Relaxed structures: Ni7AlGe2

Biaxial strain was applied to Ni7AlGe2 in the (001) plane. Positive strain is tensile. Indices refer to the conventional cell of the ordered crystal (I4/mmm). The atoms and the rest of the lattice relaxed, so that the only stress is the imposed one.

Ni7AlGe2 (I4/mmm), -0.75% biaxial strain in the (001) plane, relaxed in r2SCAN (VASP):
{"group": "I4/mmm", "cell": {"a": 3.66, "c": 18.226}, "sites": [["Al", "2b", 0, 0, 0.5], ["Ge", "4e", 0, 0, 0.1703], ["Ni", "2a", 0, 0, 0], ["Ni", "4d", 0, 0.5, 0.25], ["Ni", "8g", 0, 0.5, 0.0918]]}

Ni7AlGe2 (I4/mmm), -0.75% biaxial strain in the (001) plane, relaxed in PBEsol (VASP):
{"group": "I4/mmm", "cell": {"a": 3.639, "c": 18.316}, "sites": [["Al", "2b", 0, 0, 0.5], ["Ge", "4e", 0, 0, 0.1703], ["Ni", "2a", 0, 0, 0], ["Ni", "4d", 0, 0.5, 0.25], ["Ni", "8g", 0, 0.5, 0.0917]]}

Ni7AlGe2 (I4/mmm), +0.75% biaxial strain in the (001) plane, relaxed in r2SCAN (VASP):
{"group": "I4/mmm", "cell": {"a": 3.715, "c": 17.849}, "sites": [["Al", "2b", 0, 0, 0.5], ["Ge", "4e", 0, 0, 0.1701], ["Ni", "2a", 0, 0, 0], ["Ni", "4d", 0, 0.5, 0.25], ["Ni", "8g", 0, 0.5, 0.0918]]}

Ni7AlGe2 (I4/mmm), +0.75% biaxial strain in the (001) plane, relaxed in PBEsol (VASP):
{"group": "I4/mmm", "cell": {"a": 3.694, "c": 17.925}, "sites": [["Al", "2b", 0, 0, 0.5], ["Ge", "4e", 0, 0, 0.1702], ["Ni", "2a", 0, 0, 0], ["Ni", "4d", 0, 0.5, 0.25], ["Ni", "8g", 0, 0.5, 0.0919]]}

Ni7AlGe2 (I4/mmm), +1.5% biaxial strain in the (001) plane, relaxed in r2SCAN (VASP):
{"group": "I4/mmm", "cell": {"a": 3.743, "c": 17.665}, "sites": [["Al", "2b", 0, 0, 0.5], ["Ge", "4e", 0, 0, 0.17], ["Ni", "2a", 0, 0, 0], ["Ni", "4d", 0, 0.5, 0.25], ["Ni", "8g", 0, 0.5, 0.0918]]}

Ni7AlGe2 (I4/mmm), +1.5% biaxial strain in the (001) plane, relaxed in PBEsol (VASP):
{"group": "I4/mmm", "cell": {"a": 3.721, "c": 17.738}, "sites": [["Al", "2b", 0, 0, 0.5], ["Ge", "4e", 0, 0, 0.1701], ["Ni", "2a", 0, 0, 0], ["Ni", "4d", 0, 0.5, 0.25], ["Ni", "8g", 0, 0.5, 0.092]]}

Ni7AlGe2 (I4/mmm), +1.5% biaxial strain in the (001) plane, other dimensions held, relaxed in r2SCAN (VASP):
{"group": "I4/mmm", "cell": {"a": 3.743, "c": 18.032}, "sites": [["Al", "2b", 0, 0, 0.5], ["Ge", "4e", 0, 0, 0.17], ["Ni", "2a", 0, 0, 0], ["Ni", "4d", 0, 0.5, 0.25], ["Ni", "8g", 0, 0.5, 0.0917]]}

Ni7AlGe2 (I4/mmm), +1.5% biaxial strain in the (001) plane, other dimensions held, relaxed in PBEsol (VASP):
{"group": "I4/mmm", "cell": {"a": 3.721, "c": 18.115}, "sites": [["Al", "2b", 0, 0, 0.5], ["Ge", "4e", 0, 0, 0.1701], ["Ni", "2a", 0, 0, 0], ["Ni", "4d", 0, 0.5, 0.25], ["Ni", "8g", 0, 0.5, 0.0917]]}
